Relaxed surfaces of Ag2GaAlTe4 (I-4)

Miller indices refer to the conventional cell with roughly a = 6.4 Å, c = 12.2 Å. A slab's termination, or an adsorbate's site, needn't be the most stable one. Unless it was free, the lattice is the bulk crystal's, which may come from another functional.

A (110) slab with H added as an adsorbate (Ag8Al4Ga4HTe16, net moment 0.6 μB), relaxed in RPBE with the first 20 atoms held:
33
Lattice="9.2131 0 0 0 12.3946 0 0 0 23.6131" pbc="T T F"
Te 6.806 2.07 5.759
Te 1.958 7.861 6.21
Ag 8.336 0.124 6.729
Te 8.956 4.026 7.281
Ga 1.023 6.283 8.015
Te 4.359 11.194 7.989
Al 6.653 2.982 8.203
Te 4.731 4.858 8.214
Al 2.507 9.408 8.25
Te 0.068 10.718 8.487
Ag 2.217 3.676 8.644
Ag 6.543 9.838 8.833
Te 7.002 1.563 10.45
Te 2.396 7.76 10.45
Ga 0 0 10.557
Ag 4.607 0 10.557
Ag 0 6.197 10.557
Ga 4.607 6.197 10.557
Te 2.211 1.563 10.663
Te 6.817 7.76 10.663
Ag 7.338 3.65 12.245
Ag 2 9.731 12.457
Te 4.573 4.52 12.641
Al 2.18 3.118 12.868
Al 6.953 9.315 12.915
Te 4.59 10.693 12.927
Te 8.923 11.142 12.929
Te 0.323 4.95 13.129
Ga 4.726 0.555 14.272
Ag 5.434 6.38 14.387
H 6.19 1.03 14.579
Te 2.559 1.678 15.05
Te 7.115 8.226 15.278
